Relaxed surfaces of AlCu9 (Pmma)

Miller indices refer to the conventional cell with roughly a = 3.6 Å, b = 3.6 Å, c = 18.1 Å. A slab's termination, or an adsorbate's site, needn't be the most stable one. Unless it was free, the lattice is the bulk crystal's, which may come from another functional.

A (001) slab with Cu4 beyond the crystal's formula (2 Al and 22 Cu atoms), relaxed in r2SCAN:
24
Lattice="3.5667 0 0 0 3.6417 0 0 0 34.248" pbc="T T F"
Cu 0 0.91 7.34
Cu 1.783 2.731 7.334
Cu 1.783 0.91 9.107
Al 0 2.731 9.089
Cu 0 0.91 10.921
Cu 1.783 2.731 10.923
Cu 1.783 0.91 12.702
Cu 0 2.731 12.715
Cu 0 0.91 14.473
Cu 1.783 2.731 14.476
Cu 1.783 0.91 16.238
Cu 0 2.731 16.243
Cu 0 0.91 18.005
Cu 1.783 2.731 18.01
Cu 1.783 0.91 19.772
Cu 0 2.731 19.775
Cu 0 0.91 21.533
Cu 1.783 2.731 21.546
Cu 1.783 0.91 23.325
Cu 0 2.731 23.327
Cu 1.783 2.731 25.141
Al 0 0.91 25.159
Cu 1.783 0.91 26.914
Cu 0 2.731 26.908

A (001) slab (2 Al and 18 Cu atoms), relaxed in r2SCAN:
20
Lattice="3.5667 0 0 0 3.6417 0 0 0 30.3446" pbc="T T F"
Al 0 2.731 7.142
Cu 1.783 0.91 7.193
Cu 0 0.91 8.979
Cu 1.783 2.731 8.98
Cu 1.783 0.91 10.752
Cu 0 2.731 10.754
Cu 0 0.91 12.518
Cu 1.783 2.731 12.517
Cu 1.783 0.91 14.287
Cu 0 2.731 14.286
Cu 0 0.91 16.059
Cu 1.783 2.731 16.057
Cu 1.783 0.91 17.827
Cu 0 2.731 17.827
Cu 0 0.91 19.591
Cu 1.783 2.731 19.593
Cu 1.783 0.91 21.365
Cu 0 2.731 21.365
Al 0 0.91 23.202
Cu 1.783 2.731 23.152

A (001) slab with AlCu5 beyond the crystal's formula (4 Al and 32 Cu atoms), relaxed in r2SCAN:
36
Lattice="3.5667 0 0 0 3.6417 0 0 0 44.5973" pbc="T T F"
Al 0 0.91 7.022
Cu 1.783 2.731 7.069
Cu 1.783 0.91 8.856
Cu 0 2.731 8.857
Cu 0 0.91 10.634
Cu 1.783 2.731 10.633
Cu 1.783 0.91 12.399
Cu 0 2.731 12.402
Cu 0 0.91 14.165
Cu 1.783 2.731 14.17
Cu 1.783 0.91 15.932
Cu 0 2.731 15.936
Cu 0 0.91 17.693
Cu 1.783 2.731 17.705
Cu 1.783 0.91 19.482
Cu 0 2.731 19.489
Al 0 0.91 21.263
Cu 1.783 2.731 21.382
Cu 1.783 0.91 23.215
Al 0 2.731 23.334
Cu 0 0.91 25.108
Cu 1.783 2.731 25.116
Cu 1.783 0.91 26.893
Cu 0 2.731 26.904
Cu 0 0.91 28.661
Cu 1.783 2.731 28.666
Cu 1.783 0.91 30.428
Cu 0 2.731 30.433
Cu 0 0.91 32.195
Cu 1.783 2.731 32.198
Cu 1.783 0.91 33.964
Cu 0 2.731 33.963
Cu 0 0.91 35.741
Cu 1.783 2.731 35.742
Cu 1.783 0.91 37.529
Al 0 2.731 37.575

A (001) slab with Al2Cu6 beyond the crystal's formula (6 Al and 42 Cu atoms), relaxed in r2SCAN:
48
Lattice="5.0974 0 0 0.106 5.0963 0 0 0 34.248" pbc="T T F"
Al 0.651 0.637 7.038
Cu 3.199 0.638 7.292
Cu 0.704 3.185 7.292
Cu 3.252 3.185 7.302
Al 1.988 1.947 9.111
Cu 4.543 1.868 9.085
Al 4.516 4.423 9.109
Cu 1.962 4.503 9.085
Cu 0.65 0.637 10.921
Cu 3.199 0.637 10.926
Cu 0.703 3.185 10.926
Cu 3.252 3.185 10.922
Cu 1.95 1.91 12.714
Cu 4.5 1.911 12.699
Cu 2.004 4.46 12.699
Cu 4.554 4.46 12.717
Cu 0.651 0.637 14.473
Cu 3.198 0.637 14.475
Cu 0.704 3.184 14.475
Cu 3.252 3.185 14.467
Cu 1.952 1.912 16.246
Cu 4.499 1.912 16.237
Cu 2.005 4.458 16.237
Cu 4.552 4.458 16.241
Cu 0.65 0.636 18.002
Cu 3.2 0.636 18.011
Cu 0.702 3.187 18.011
Cu 3.253 3.186 18.007
Cu 1.951 1.911 19.775
Cu 4.501 1.911 19.773
Cu 2.004 4.46 19.773
Cu 4.553 4.46 19.781
Cu 0.651 0.638 21.534
Cu 3.199 0.638 21.549
Cu 0.704 3.185 21.549
Cu 3.252 3.185 21.531
Cu 1.952 1.911 23.327
Cu 4.5 1.911 23.322
Cu 2.005 4.459 23.322
Cu 4.553 4.459 23.326
Al 0.613 0.601 25.137
Al 3.289 3.221 25.139
Cu 3.156 0.68 25.163
Cu 0.746 3.142 25.163
Cu 4.553 4.459 26.946
Cu 4.5 1.911 26.956
Cu 2.004 4.459 26.956
Al 1.951 1.911 27.21

A (001) slab with AlCu beyond the crystal's formula (4 Al and 28 Cu atoms), relaxed in r2SCAN:
32
Lattice="3.5667 0 0 0 3.6417 0 0 0 41.028" pbc="T T F"
Al 1.783 0.91 6.978
Cu 0 2.731 7.032
Cu 0 0.91 8.821
Cu 1.783 2.731 8.82
Cu 1.783 0.91 10.598
Cu 0 2.731 10.597
Cu 0 0.91 12.365
Cu 1.783 2.731 12.368
Cu 1.783 0.91 14.134
Cu 0 2.731 14.137
Cu 0 0.91 15.899
Cu 1.783 2.731 15.909
Cu 1.783 0.91 17.693
Cu 0 2.731 17.7
Al 0 0.91 19.476
Cu 1.783 2.731 19.598
Cu 1.783 0.91 21.43
Al 0 2.731 21.552
Cu 0 0.91 23.328
Cu 1.783 2.731 23.335
Cu 1.783 0.91 25.119
Cu 0 2.731 25.129
Cu 0 0.91 26.891
Cu 1.783 2.731 26.894
Cu 1.783 0.91 28.66
Cu 0 2.731 28.663
Cu 0 0.91 30.431
Cu 1.783 2.731 30.43
Cu 1.783 0.91 32.208
Cu 0 2.731 32.207
Cu 0 0.91 33.996
Al 1.783 2.731 34.05

A (001) slab with Cu4 beyond the crystal's formula (6 Al and 58 Cu atoms), relaxed in r2SCAN:
64
Lattice="5.0974 0 0 0.106 5.0963 0 0 0 41.028" pbc="T T F"
Al 1.951 1.911 7.011
Cu 4.499 1.91 7.086
Cu 2.003 4.459 7.086
Cu 4.552 4.458 7.082
Cu 0.647 0.634 8.826
Cu 3.204 0.631 8.827
Cu 0.698 3.19 8.827
Cu 3.254 3.187 8.826
Cu 1.951 1.911 10.589
Cu 4.499 1.911 10.596
Cu 2.004 4.459 10.596
Cu 4.552 4.459 10.614
Cu 0.653 0.64 12.366
Cu 3.195 0.64 12.37
Cu 0.707 3.181 12.37
Cu 3.249 3.182 12.367
Cu 1.951 1.911 14.14
Cu 4.5 1.911 14.132
Cu 2.004 4.459 14.132
Cu 4.553 4.459 14.131
Cu 0.649 0.636 15.896
Cu 3.2 0.636 15.905
Cu 0.702 3.186 15.905
Cu 3.253 3.186 15.894
Cu 1.952 1.912 17.694
Cu 4.499 1.912 17.688
Cu 2.005 4.458 17.688
Cu 4.552 4.459 17.696
Al 0.652 0.638 19.471
Al 3.251 3.184 19.474
Cu 3.199 0.637 19.595
Cu 0.703 3.185 19.595
Cu 4.5 1.911 21.433
Cu 2.005 4.459 21.433
Al 1.95 1.91 21.557
Al 4.554 4.46 21.554
Cu 0.65 0.636 23.334
Cu 3.2 0.636 23.34
Cu 0.703 3.186 23.34
Cu 3.253 3.186 23.332
Cu 1.952 1.912 25.132
Cu 4.499 1.912 25.123
Cu 2.006 4.458 25.123
Cu 4.552 4.458 25.134
Cu 0.651 0.637 26.888
Cu 3.199 0.637 26.896
Cu 0.704 3.185 26.896
Cu 3.252 3.185 26.897
Cu 1.948 1.908 28.662
Cu 4.504 1.908 28.658
Cu 2.001 4.463 28.658
Cu 4.557 4.463 28.661
Cu 0.651 0.638 30.439
Cu 3.2 0.637 30.432
Cu 0.704 3.186 30.432
Cu 3.253 3.186 30.414
Cu 1.955 1.915 32.202
Cu 4.495 1.917 32.201
Cu 2.01 4.455 32.201
Cu 4.551 4.457 32.202
Cu 3.2 0.638 33.942
Cu 0.704 3.186 33.942
Cu 3.253 3.186 33.946
Al 0.651 0.638 34.017

A (001) slab with Cu12 beyond the crystal's formula (6 Al and 66 Cu atoms), relaxed in r2SCAN:
72
Lattice="5.0974 0 0 0.106 5.0963 0 0 0 44.5973" pbc="T T F"
Cu 0.649 0.636 7.115
Cu 3.199 0.636 7.124
Cu 0.703 3.185 7.124
Al 3.252 3.185 7.05
Cu 1.948 1.907 8.863
Cu 4.505 1.904 8.861
Cu 1.998 4.464 8.861
Cu 4.555 4.461 8.864
Cu 0.65 0.636 10.646
Cu 3.198 0.636 10.632
Cu 0.703 3.184 10.632
Cu 3.251 3.184 10.621
Cu 1.953 1.913 12.402
Cu 4.495 1.914 12.4
Cu 2.007 4.454 12.4
Cu 4.549 4.455 12.402
Cu 0.65 0.636 14.16
Cu 3.198 0.636 14.168
Cu 0.703 3.184 14.168
Cu 3.251 3.184 14.169
Cu 1.95 1.909 15.934
Cu 4.5 1.909 15.931
Cu 2.002 4.46 15.931
Cu 4.553 4.459 15.933
Cu 0.65 0.636 17.691
Cu 3.198 0.636 17.7
Cu 0.702 3.185 17.7
Cu 3.251 3.184 17.691
Cu 1.95 1.91 19.485
Cu 4.499 1.911 19.479
Cu 2.004 4.458 19.479
Cu 4.552 4.459 19.487
Al 0.65 0.637 21.261
Al 3.251 3.184 21.26
Cu 3.199 0.636 21.382
Cu 0.703 3.185 21.382
Cu 4.5 1.912 23.215
Cu 2.005 4.459 23.215
Al 1.951 1.911 23.336
Al 4.554 4.46 23.337
Cu 0.651 0.638 25.112
Cu 3.2 0.638 25.119
Cu 0.704 3.186 25.119
Cu 3.253 3.186 25.111
Cu 1.952 1.912 26.906
Cu 4.501 1.912 26.897
Cu 2.005 4.46 26.897
Cu 4.554 4.46 26.906
Cu 0.652 0.639 28.663
Cu 3.199 0.639 28.666
Cu 0.706 3.185 28.666
Cu 3.252 3.185 28.664
Cu 1.952 1.912 30.438
Cu 4.501 1.912 30.43
Cu 2.005 4.46 30.43
Cu 4.554 4.46 30.428
Cu 0.648 0.635 32.195
Cu 3.204 0.634 32.197
Cu 0.7 3.19 32.197
Cu 3.256 3.189 32.195
Cu 1.952 1.912 33.951
Cu 4.501 1.912 33.966
Cu 2.005 4.46 33.966
Cu 4.554 4.46 33.977
Cu 0.654 0.641 35.734
Cu 3.194 0.644 35.736
Cu 0.71 3.18 35.736
Cu 3.25 3.183 35.733
Cu 1.952 1.912 37.482
Cu 4.5 1.912 37.474
Cu 2.005 4.46 37.474
Al 4.553 4.46 37.547

A (001) slab with AlCu5 beyond the crystal's formula (6 Al and 50 Cu atoms), relaxed in r2SCAN:
56
Lattice="5.0974 0 0 0.106 5.0963 0 0 0 37.4918" pbc="T T F"
Al 0.704 3.186 7.012
Cu 0.65 0.637 7.088
Cu 3.199 0.637 7.084
Cu 3.252 3.185 7.088
Cu 1.956 1.906 8.831
Cu 4.497 1.908 8.828
Cu 2.007 4.462 8.828
Cu 4.548 4.464 8.831
Cu 0.651 0.637 10.597
Cu 3.199 0.637 10.616
Cu 0.704 3.185 10.591
Cu 3.252 3.185 10.597
Cu 1.948 1.914 12.37
Cu 4.503 1.914 12.365
Cu 2.001 4.456 12.366
Cu 4.556 4.456 12.37
Cu 0.65 0.637 14.129
Cu 3.199 0.637 14.134
Cu 0.703 3.185 14.143
Cu 3.252 3.184 14.129
Cu 1.953 1.909 15.93
Cu 4.499 1.911 15.921
Cu 2.004 4.459 15.92
Cu 4.551 4.461 15.93
Al 0.651 0.636 17.706
Al 3.251 3.186 17.706
Cu 3.199 0.637 17.83
Cu 0.703 3.185 17.823
Cu 4.5 1.911 19.662
Cu 2.004 4.459 19.668
Al 1.951 1.912 19.785
Al 4.554 4.459 19.785
Cu 0.649 0.639 21.562
Cu 3.2 0.638 21.571
Cu 0.703 3.185 21.572
Cu 3.254 3.183 21.562
Cu 2.005 4.46 23.348
Cu 1.952 1.911 23.363
Cu 4.5 1.911 23.358
Cu 4.553 4.46 23.363
Cu 0.654 0.634 25.122
Cu 3.196 0.634 25.127
Cu 0.706 3.188 25.125
Cu 3.249 3.189 25.122
Cu 1.951 1.912 26.895
Cu 4.5 1.911 26.876
Cu 2.004 4.459 26.901
Cu 4.553 4.459 26.895
Cu 0.646 0.642 28.661
Cu 3.202 0.64 28.663
Cu 0.7 3.182 28.664
Cu 3.257 3.18 28.661
Cu 1.951 1.911 30.404
Cu 4.5 1.912 30.408
Cu 4.553 4.459 30.404
Al 2.004 4.459 30.48

A (001) slab with Cu20 beyond the crystal's formula (2 Al and 38 Cu atoms), relaxed in r2SCAN:
40
Lattice="5.0974 0 0 0.106 5.0963 0 0 0 30.3446" pbc="T T F"
Cu 1.951 1.911 7.235
Cu 4.499 1.91 7.241
Cu 2.004 4.459 7.241
Al 4.551 4.458 7.167
Cu 0.653 0.64 8.977
Cu 3.193 0.642 8.977
Cu 0.708 3.179 8.977
Cu 3.248 3.181 8.979
Cu 4.499 1.91 10.747
Cu 2.004 4.458 10.747
Cu 4.552 4.459 10.737
Cu 1.95 1.91 10.764
Cu 0.647 0.633 12.518
Cu 3.202 0.633 12.518
Cu 0.699 3.188 12.518
Cu 3.255 3.188 12.52
Cu 1.95 1.91 14.282
Cu 4.501 1.909 14.287
Cu 2.003 4.46 14.287
Cu 4.554 4.46 14.292
Cu 0.652 0.638 16.063
Cu 3.198 0.639 16.058
Cu 0.705 3.184 16.058
Cu 3.251 3.184 16.053
Cu 1.955 1.915 17.827
Cu 4.497 1.915 17.826
Cu 2.008 4.456 17.826
Cu 4.551 4.457 17.825
Cu 0.651 0.638 19.581
Cu 3.2 0.638 19.597
Cu 0.704 3.186 19.597
Cu 3.253 3.186 19.607
Cu 1.948 1.908 21.367
Cu 4.506 1.906 21.368
Cu 2 4.465 21.368
Cu 4.557 4.464 21.365
Cu 0.65 0.637 23.11
Cu 3.2 0.638 23.104
Cu 0.704 3.186 23.104
Al 3.254 3.187 23.178

A (001) slab with Al2Cu6 beyond the crystal's formula (4 Al and 24 Cu atoms), relaxed in r2SCAN:
28
Lattice="3.5667 0 0 0 3.6417 0 0 0 37.4918" pbc="T T F"
Al 1.783 2.731 7.007
Cu 0 0.91 7.058
Cu 1.783 0.91 8.843
Cu 0 2.731 8.846
Cu 0 0.91 10.615
Cu 1.783 2.731 10.619
Cu 1.783 0.91 12.38
Cu 0 2.731 12.383
Cu 0 0.91 14.141
Cu 1.783 2.731 14.15
Cu 1.783 0.91 15.929
Cu 0 2.731 15.936
Al 0 0.91 17.711
Cu 1.783 2.731 17.831
Cu 1.783 0.91 19.661
Al 0 2.731 19.781
Cu 0 0.91 21.555
Cu 1.783 2.731 21.562
Cu 1.783 0.91 23.342
Cu 0 2.731 23.351
Cu 0 0.91 25.108
Cu 1.783 2.731 25.112
Cu 1.783 0.91 26.872
Cu 0 2.731 26.877
Cu 0 0.91 28.646
Cu 1.783 2.731 28.648
Cu 0 2.731 30.433
Al 1.783 0.91 30.485
